Relaxed point defects in CaTiO3 (Pnma)

Each is one defect in a periodic cell, named by the atoms that it adds and removes. Nearby atoms may have rearranged, and its site needn't be the most stable one. Unless it was free, the lattice is the bulk crystal's, which may come from another functional.

Ca in place of one O atom (Ca17O47Ti16, charge +4), loosely relaxed in r2SCAN:
80
Lattice="0 0 10.7234 -5.4511 -7.6238 5.3617 5.4511 -7.6238 5.3617" pbc="T T T"
Ca -0.246 -1.932 2.708
O 1.14 -3.499 3.806
O -1.586 -3.548 4.279
O -0.053 -5.718 5.046
Ti 0.024 -3.79 5.343
Ca -2.488 -5.718 5.372
Ca 2.955 -5.717 5.442
O 0.056 -1.916 5.773
O 1.603 -7.377 6.473
O -3.886 -7.242 6.549
O 1.602 -4.057 6.475
O 4.304 -7.409 6.862
O -1.226 -7.19 7.047
O -1.225 -4.243 7.046
O -2.617 -9.67 7.438
O 2.838 -9.539 7.7
Ca 0.613 -5.718 7.739
Ti -2.835 -8.002 7.892
Ti 2.7 -11.395 8.136
Ca -0.161 -9.519 8.106
Ti 2.759 -7.658 8.056
Ca -0.16 -1.92 8.106
O 2.82 -5.718 8.336
Ca -1.784 -5.717 8.749
O -4.254 -7.908 9.134
O 1.176 -11.13 9.214
O 1.191 -7.85 9.16
O 1.192 -3.588 9.161
O -1.559 -11.101 9.531
O -1.667 -3.564 9.55
O -1.67 -7.87 9.551
O 3.932 -7.892 9.558
O -0.214 -5.719 10.199
O -0.128 -13.342 10.325
Ca 2.483 -9.439 10.532
Ti -0.045 -11.432 10.711
Ca -2.929 -9.525 10.741
Ca 2.949 -5.719 10.701
Ti -5.445 -7.615 10.76
Ti -0.025 -7.612 10.758
Ti -0.027 -3.822 10.757
O 0.11 -9.498 11.077
O 0.11 -1.938 11.076
Ca -2.574 -5.718 11.336
O 1.565 -11.819 11.911
O -3.921 -7.417 11.917
O 1.522 -7.228 11.857
O 1.521 -4.207 11.858
O -1.149 -11.651 12.222
O 4.258 -7.238 12.233
O -1.153 -7.341 12.287
O -1.154 -4.096 12.285
O 2.835 -9.389 12.797
O -2.613 -9.521 13.062
Ti 2.616 -11.057 13.251
Ca -0.01 -13.339 13.354
Ti -2.693 -11.4 13.417
Ca -0.246 -9.503 13.433
Ti 2.72 -7.52 13.39
Ca 0.182 -5.717 13.42
Ti 2.718 -3.915 13.389
Ti -2.752 -7.664 13.498
O -2.819 -5.719 13.728
O 2.61 -5.718 13.889
O 1.2 -11.156 14.495
O 1.138 -7.937 14.528
O -4.276 -7.932 14.575
O -1.517 -11.167 14.918
O 3.889 -7.959 14.894
O -1.587 -7.888 15.004
O 0.035 -13.342 15.681
Ca -2.967 -9.62 15.896
Ti 0.006 -11.445 16.121
Ca 2.523 -9.534 16.103
Ti 0.024 -7.647 16.066
Ti 5.407 -7.624 16.074
O 0.057 -9.52 16.497
O 1.53 -11.643 17.281
O -1.193 -11.821 17.593
Ca 0.188 -13.341 18.75

Ca in place of one O atom (Ca17O47Ti16, charge +5, atomic moments summing to 0.9 μB), relaxed in r2SCAN:
80
Lattice="0 0 10.7234 -5.4511 -7.6238 5.3617 5.4511 -7.6238 5.3617" pbc="T T T"
Ca -0.247 -1.934 2.689
O 1.13 -3.5 3.809
O -1.576 -3.565 4.279
O -0.063 -5.718 5.109
Ti 0.053 -3.767 5.317
Ca -2.51 -5.716 5.354
Ca 2.961 -5.716 5.449
O 0.049 -1.91 5.782
O 1.607 -7.39 6.477
O 1.606 -4.044 6.478
O -3.893 -7.239 6.556
O 4.304 -7.424 6.866
O -1.244 -7.204 7.08
O -1.246 -4.233 7.076
O -2.648 -9.691 7.424
O 2.829 -9.538 7.725
Ca 0.594 -5.717 7.728
Ti -2.857 -8.025 7.889
Ti 2.702 -11.394 8.131
Ca -0.144 -9.529 8.108
Ti 2.763 -7.652 8.053
Ca -0.146 -1.914 8.109
O 2.816 -5.718 8.324
Ca -1.837 -5.717 8.747
O 1.183 -11.15 9.224
O -4.25 -7.911 9.152
O 1.189 -7.839 9.163
O 1.19 -3.601 9.165
O -1.563 -11.108 9.531
O -1.666 -7.883 9.502
O -1.665 -3.551 9.503
O 3.937 -7.876 9.564
O -0.253 -5.719 10.193
O -0.131 -13.343 10.335
Ca 2.501 -9.445 10.515
Ti -0.04 -11.43 10.712
Ca 2.968 -5.717 10.691
Ca -2.904 -9.532 10.761
Ti -5.437 -7.616 10.753
Ti 0.024 -7.595 10.759
Ti 0.02 -3.837 10.757
O 0.109 -9.495 11.058
O 0.111 -1.941 11.058
Ca -2.577 -5.717 11.341
O 1.555 -11.825 11.92
O -3.928 -7.418 11.931
O 1.511 -7.204 11.856
O 1.509 -4.23 11.858
O -1.149 -11.636 12.226
O 4.253 -7.224 12.241
O -1.172 -7.362 12.26
O -1.173 -4.075 12.26
O 2.803 -9.369 12.783
O -2.621 -9.521 13.086
Ti 2.594 -11.035 13.249
Ca -0.019 -13.34 13.352
Ti -2.688 -11.406 13.415
Ca -0.247 -9.501 13.413
Ti 2.756 -7.506 13.385
Ca 0.159 -5.716 13.433
Ti 2.754 -3.93 13.385
Ti -2.751 -7.665 13.493
O -2.788 -5.719 13.721
O 2.575 -5.718 13.906
O 1.201 -11.151 14.513
O 1.129 -7.936 14.529
O -4.27 -7.913 14.583
O -1.514 -11.182 14.925
O 3.885 -7.953 14.893
O -1.576 -7.871 15.003
O 0.046 -13.342 15.689
Ca -2.949 -9.615 15.878
Ti 0.056 -7.669 16.036
Ti 0.015 -11.444 16.113
Ca 2.548 -9.528 16.122
Ti 5.412 -7.626 16.072
O 0.05 -9.525 16.505
O 1.522 -11.642 17.295
O -1.198 -11.833 17.602
Ca 0.207 -13.34 18.755

Ca in place of one Ti atom (Ca17O48Ti15, charge -2), loosely relaxed in r2SCAN:
80
Lattice="0 0 10.7234 -5.4511 -7.6238 5.3617 5.4511 -7.6238 5.3617" pbc="T T T"
Ca -0.263 -1.903 2.803
O 1.137 -3.506 3.793
O -1.577 -3.507 4.246
O -0.085 -5.715 4.937
Ca -2.433 -5.673 5.388
Ca 2.971 -5.722 5.416
Ti 0.023 -3.817 5.359
Ti 0.001 -0.001 5.361
O 0.123 -1.913 5.764
O 1.6 -7.329 6.459
O -3.669 -7.191 6.538
O 1.585 -4.128 6.477
O -1.132 -4.122 6.919
O -1.066 -7.322 6.957
O 4.25 -7.177 7.13
O -2.628 -9.529 7.608
O 2.855 -9.529 7.621
Ti -2.711 -7.61 8.026
Ti 2.739 -7.598 8.044
Ca 0.227 -5.72 8.031
Ti -2.725 -3.812 8.041
Ti 2.726 -3.813 8.043
Ca -0.258 -9.499 8.109
Ca -0.292 -1.936 8.061
O -2.779 -5.69 8.518
O 2.54 -5.689 8.508
O -4.322 -7.917 9.147
O 1.17 -11.062 9.153
O 1.124 -7.939 9.164
O 1.144 -3.469 9.156
O -1.613 -11.035 9.59
O -1.572 -7.934 9.62
O -1.572 -3.469 9.598
O 3.839 -7.945 9.666
O -0.199 -13.162 10.123
O -0.095 -5.732 10.306
Ca 2.44 -9.531 10.648
Ti -0.015 -11.448 10.696
Ca -2.951 -9.488 10.666
Ti 0.001 -7.624 10.722
Ti 0.017 -3.801 10.748
Ca 0.001 -0.001 10.722
Ca 2.951 -5.761 10.777
Ca -2.436 -5.718 10.796
O 0.098 -9.517 11.139
O 0.202 -2.088 11.323
O 1.574 -11.782 11.847
O -3.836 -7.304 11.777
O 1.576 -7.316 11.827
O 1.615 -4.215 11.856
O -1.142 -11.778 12.288
O -1.121 -7.311 12.28
O 4.323 -7.332 12.296
O -1.168 -4.187 12.291
O -2.537 -9.559 12.936
O 2.78 -9.561 12.924
Ca 0.259 -5.749 13.335
Ca 0.292 -13.312 13.384
Ca -0.223 -9.531 13.415
Ti -2.737 -7.651 13.401
Ti 2.713 -7.64 13.421
Ti -2.724 -3.813 13.403
Ti 2.727 -3.813 13.403
O -2.853 -5.719 13.822
O 2.631 -5.722 13.838
O -4.249 -8.07 14.312
O 1.134 -11.129 14.525
O 1.069 -7.927 14.487
O 3.674 -8.062 14.905
O -1.583 -11.12 14.968
O -1.598 -7.921 14.985
O -0.121 -13.337 15.681
Ca -2.969 -9.527 16.032
Ti -0.021 -11.432 16.086
Ca 2.435 -9.576 16.055
Ti 0.002 -7.625 16.085
O 0.086 -9.535 16.508
O 1.579 -11.742 17.198
O -1.134 -11.745 17.652
Ca 0.265 -13.348 18.644

Ti in place of one O atom (Ca16O47Ti17, charge +4), loosely relaxed in r2SCAN:
80
Lattice="0 0 10.7234 -5.4511 -7.6238 5.3617 5.4511 -7.6238 5.3617" pbc="T T T"
Ca -0.25 -1.93 2.632
O 1.09 -3.48 3.763
O -1.607 -3.594 4.314
O 0.007 -5.719 5.088
Ti 0.072 -3.759 5.262
Ca -2.46 -5.717 5.419
Ca 3.003 -5.719 5.371
O 0.009 -1.934 5.802
O 1.671 -7.458 6.399
O 1.67 -3.982 6.404
O -3.885 -7.351 6.456
O 4.366 -7.431 6.896
O -1.225 -7.031 7.191
O -1.213 -4.395 7.19
Ca 0.795 -5.723 7.474
O -2.564 -9.545 7.634
O 2.882 -9.567 7.681
Ti -2.935 -7.792 7.993
Ti 2.688 -11.421 8.132
Ca -0.171 -9.509 8.105
Ti 2.761 -7.701 8.082
Ca -0.175 -1.94 8.109
O 2.866 -5.719 8.306
Ti -1.334 -5.709 8.658
O 1.182 -7.878 9.108
O 1.189 -3.56 9.114
O 1.152 -11.125 9.179
O -4.38 -7.945 9.15
O -1.62 -11.17 9.578
O 3.87 -7.913 9.613
O -1.764 -7.472 9.613
O -1.75 -3.941 9.615
O 0 -5.716 10.16
O -0.123 -13.342 10.308
Ti -0.049 -11.448 10.711
Ca -2.895 -9.485 10.735
Ca 2.481 -9.497 10.653
Ca 2.901 -5.718 10.687
Ti -0.006 -7.577 10.777
Ti 5.428 -7.635 10.764
Ti -0.007 -3.856 10.78
O -0.029 -9.465 10.952
O -0.021 -1.968 10.96
Ca -2.666 -5.716 11.142
O 1.568 -11.705 11.816
O 1.545 -7.334 11.831
O 1.548 -4.1 11.835
O -3.936 -7.435 11.899
O -1.083 -11.63 12.258
O -1.141 -7.302 12.277
O 4.251 -7.276 12.274
O -1.139 -4.136 12.28
O -2.571 -9.495 13.041
O 2.894 -9.512 12.988
Ca 0.001 -13.343 13.42
Ti -2.691 -11.36 13.442
Ti 2.512 -11.269 13.354
Ca -0.253 -9.506 13.351
Ti 2.764 -7.575 13.392
Ca 0.183 -5.72 13.43
Ti 2.761 -3.87 13.394
Ti -2.767 -7.64 13.494
O -2.845 -5.719 13.723
O 2.555 -5.719 13.821
O 1.074 -11.109 14.512
O 1.087 -7.957 14.479
O -4.301 -7.94 14.539
O 3.83 -7.892 14.939
O -1.579 -11.147 14.973
O -1.608 -7.842 15.035
O -0.048 -13.34 15.745
Ca -2.967 -9.564 16.017
Ti 0.074 -7.681 15.98
Ti -0.025 -11.427 16.124
Ca 2.556 -9.577 16.098
Ti 5.405 -7.613 16.074
O 0.004 -9.501 16.525
O 1.516 -11.621 17.261
O -1.199 -11.777 17.638
Ca 0.197 -13.341 18.729

Ti in place of one O atom (Ca16O47Ti17, charge +6), loosely relaxed in r2SCAN:
80
Lattice="0 0 10.7234 -5.4511 -7.6238 5.3617 5.4511 -7.6238 5.3617" pbc="T T T"
Ti -2.668 -3.75 2.698
Ca -0.156 -1.851 2.657
O 1.134 -3.61 3.718
O -1.565 -3.464 4.161
O -0.124 -5.697 4.927
Ca -2.532 -5.729 5.24
Ti 0.046 -3.844 5.335
Ti 0.032 -7.534 5.371
Ca 2.878 -5.732 5.353
O 0.233 -1.881 5.629
O 1.548 -4.11 6.43
O 1.54 -7.294 6.497
O -3.843 -7.231 6.522
O 4.285 -7.515 6.871
O -1.182 -7.293 6.895
O -1.176 -4.076 6.865
O 2.685 -9.55 7.575
O -2.775 -9.38 7.857
Ti 2.721 -7.648 7.988
Ti 2.648 -3.771 7.981
Ca -0.027 -1.815 8.047
Ti -2.693 -11.414 8.129
Ca -0.129 -9.472 8.079
Ti -2.693 -7.552 8.051
Ca 0.164 -5.731 8.102
O 2.778 -5.685 8.318
O -2.438 -5.478 8.929
O 0.945 -3.657 9.035
O 1.157 -11.275 9.078
O -4.331 -7.315 9.126
O 1.24 -7.87 9.183
O -1.565 -11.068 9.595
O 3.904 -7.979 9.554
O -1.44 -7.851 9.62
O -0.191 -13.291 10.46
Ti -0.028 -11.421 10.637
O 0.239 -5.725 10.553
Ca 2.597 -9.556 10.733
Ca -2.822 -9.447 10.708
Ti 0.114 -7.753 10.717
Ti 5.334 -7.725 10.749
Ca 2.762 -5.857 10.673
Ti 0.359 -3.786 10.825
O 0.216 -1.878 10.929
O 0.266 -9.583 11.075
Ca -1.845 -5.791 11.296
O -3.849 -7.024 11.583
O 1.599 -11.789 11.802
O 1.869 -3.925 11.752
O 1.726 -7.545 11.892
O -1.224 -11.466 12.242
O -1.012 -3.906 12.164
O -1.018 -7.55 12.336
O 4.382 -7.472 12.313
O -2.935 -9.455 13.015
Ca -0.191 -13.312 13.101
Ti 2.668 -11.504 13.214
O 2.905 -9.692 13.417
Ca -0.179 -9.53 13.428
Ca 0.308 -5.771 13.41
Ti -2.667 -7.634 13.461
Ti 2.761 -7.628 13.455
O -2.59 -5.681 13.592
O 2.72 -5.69 13.697
O 1.015 -11.507 14.45
O 1.184 -7.838 14.545
O -4.279 -7.646 14.485
O -1.578 -7.894 14.944
O -1.699 -10.954 14.954
O 3.911 -7.846 14.98
Ti 1.425 -13.174 15.455
O -0.403 -13.256 15.683
Ca 2.525 -9.467 16.008
Ti -0.299 -11.229 16.108
Ca -2.864 -9.317 16.204
O 0.164 -9.48 16.414
O 1.676 -11.927 16.887
O -1.037 -11.515 17.749
Ca 0.246 -13.323 18.697
Ti 0.009 -15.217 21.413

Ti in place of one O atom (Ca16O47Ti17, charge +5, atomic moments summing to 0.7 μB), loosely relaxed in r2SCAN:
80
Lattice="0 0 10.7234 -5.4511 -7.6238 5.3617 5.4511 -7.6238 5.3617" pbc="T T T"
Ca -0.262 -1.909 2.638
O 1.099 -3.476 3.733
O -1.602 -3.603 4.315
O -0.001 -5.718 5.096
Ti 0.098 -3.75 5.222
Ti 5.404 -7.609 5.358
Ca -2.453 -5.717 5.42
Ca 3.007 -5.717 5.392
Ti -0.005 -0.009 5.376
O -0.004 -1.934 5.761
O 1.655 -7.466 6.394
O 1.654 -3.97 6.397
O -3.89 -7.328 6.495
O 4.344 -7.435 6.887
O -1.272 -7.014 7.244
O -1.268 -4.417 7.245
Ca 0.742 -5.72 7.43
O -2.54 -9.561 7.601
O 2.87 -9.565 7.698
Ti -2.901 -7.852 7.964
Ti 2.697 -11.418 8.149
Ca -0.105 -9.567 8.06
Ti 2.736 -7.692 8.083
Ca -0.106 -1.874 8.061
O 2.824 -5.719 8.281
Ti -1.341 -5.716 8.761
O -4.356 -7.95 9.144
O 1.162 -7.899 9.108
O 1.164 -3.539 9.11
O 1.172 -11.134 9.217
O -1.604 -11.161 9.566
O 3.868 -7.881 9.599
O -1.835 -7.401 9.649
O -1.83 -4.026 9.651
O 0.037 -5.718 10.105
O -0.122 -13.342 10.323
Ca 2.501 -9.484 10.625
Ti -0.048 -11.45 10.719
Ca 2.914 -5.718 10.671
Ca -2.877 -9.48 10.754
Ti 0.016 -7.591 10.797
Ti 0.015 -3.843 10.797
O -0.025 -9.462 10.969
O -0.023 -1.974 10.97
Ca -2.705 -5.717 11.232
O 1.546 -7.314 11.826
O 1.546 -4.119 11.828
O 1.561 -11.734 11.859
O -3.961 -7.463 11.928
O -1.108 -11.626 12.249
O -1.143 -7.301 12.273
O 4.247 -7.271 12.26
O -1.142 -4.137 12.276
O 2.912 -9.498 12.959
O -2.583 -9.495 13.059
Ti 2.549 -11.206 13.327
Ca -0.041 -13.342 13.402
Ti -2.716 -11.367 13.444
Ca -0.264 -9.527 13.361
Ti 2.787 -7.548 13.392
Ca 0.183 -5.719 13.426
Ti -2.756 -7.641 13.511
O -2.848 -5.718 13.713
O 2.565 -5.718 13.839
O 1.096 -11.109 14.507
O 1.097 -7.96 14.452
O -4.28 -7.929 14.577
O 3.845 -7.901 14.927
O -1.582 -11.178 14.959
O -1.603 -7.832 15.037
O -0.009 -13.341 15.732
Ti 0.099 -7.688 15.943
Ca -2.949 -9.576 15.987
Ti -0.006 -11.43 16.098
Ca 2.574 -9.581 16.118
O -0.006 -9.5 16.484
O 1.491 -11.594 17.291
O -1.204 -11.787 17.622
Ca 0.19 -13.341 18.738
Ti -2.666 -11.513 18.752

Ti in place of one Ca atom (Ca15O48Ti17, charge +2), loosely relaxed in r2SCAN:
80
Lattice="0 0 10.7234 -5.4511 -7.6238 5.3617 5.4511 -7.6238 5.3617" pbc="T T T"
Ca -0.224 -1.926 2.732
O 1.159 -3.523 3.803
O -1.564 -3.524 4.216
O -0.068 -5.718 4.971
Ti -0.005 -0.048 5.31
Ti 0.007 -7.608 5.363
Ca -2.489 -5.718 5.401
Ca 2.93 -5.714 5.397
Ti 0.01 -3.824 5.369
O 0.068 -1.891 5.768
O 1.613 -7.351 6.482
O 1.61 -4.081 6.482
O -3.974 -7.149 6.59
O -1.181 -7.296 6.903
O -1.183 -4.141 6.902
O 4.479 -7.075 7.126
O -2.604 -9.53 7.611
O 2.851 -9.511 7.612
Ca 0.207 -5.715 7.997
Ca -0.216 -9.534 8.088
Ti -2.735 -7.64 8.082
Ti 2.705 -7.613 8.092
Ti 2.708 -3.829 8.098
Ca -0.217 -1.899 8.088
O -3.074 -5.719 8.496
O 2.51 -5.715 8.48
O 1.168 -11.142 9.223
O -4.265 -8.055 9.19
O 1.154 -7.963 9.174
O 1.153 -3.472 9.174
O -1.581 -11.148 9.626
O 3.841 -7.962 9.62
O -1.569 -7.883 9.583
O -1.572 -3.555 9.582
O -0.143 -13.343 10.281
O -0.075 -5.719 10.328
Ti 0.004 -11.448 10.689
Ca -2.955 -9.528 10.667
Ca 2.509 -9.539 10.671
Ti 0.017 -7.619 10.739
Ti 0.014 -3.809 10.736
Ca -2.495 -5.715 10.765
Ca 2.955 -5.717 10.761
O 0.069 -9.565 11.151
O 0.07 -1.872 11.152
O -3.914 -7.28 11.839
O 1.573 -7.334 11.85
O 1.571 -4.101 11.849
O 1.474 -11.916 11.955
O 4.307 -7.245 12.209
O -1.155 -7.318 12.268
O -1.157 -4.115 12.266
O -0.973 -11.986 12.488
O -2.599 -9.545 12.972
O 2.845 -9.532 12.973
Ti 0.302 -13.343 13.189
Ti 2.714 -11.413 13.442
Ti -2.706 -7.622 13.379
Ti 2.726 -7.609 13.396
Ca 0.219 -5.714 13.372
Ti -2.702 -3.82 13.387
Ti 2.721 -3.82 13.392
Ca -0.224 -9.512 13.453
O -2.809 -5.717 13.792
O 2.625 -5.719 13.793
O 1.16 -7.915 14.526
O 1.182 -11.01 14.552
O -4.281 -7.918 14.585
O -1.562 -7.911 14.941
O -1.611 -11.098 14.98
O 3.87 -7.913 14.988
O -0.092 -13.345 15.067
Ti -0.002 -11.384 16.042
Ca -2.942 -9.519 16.032
Ca 2.497 -9.531 16.03
O 0.07 -9.545 16.492
O 1.534 -11.781 17.203
O -1.146 -11.818 17.573
Ca 0.238 -13.343 18.72
Ti 0.006 -15.231 21.412
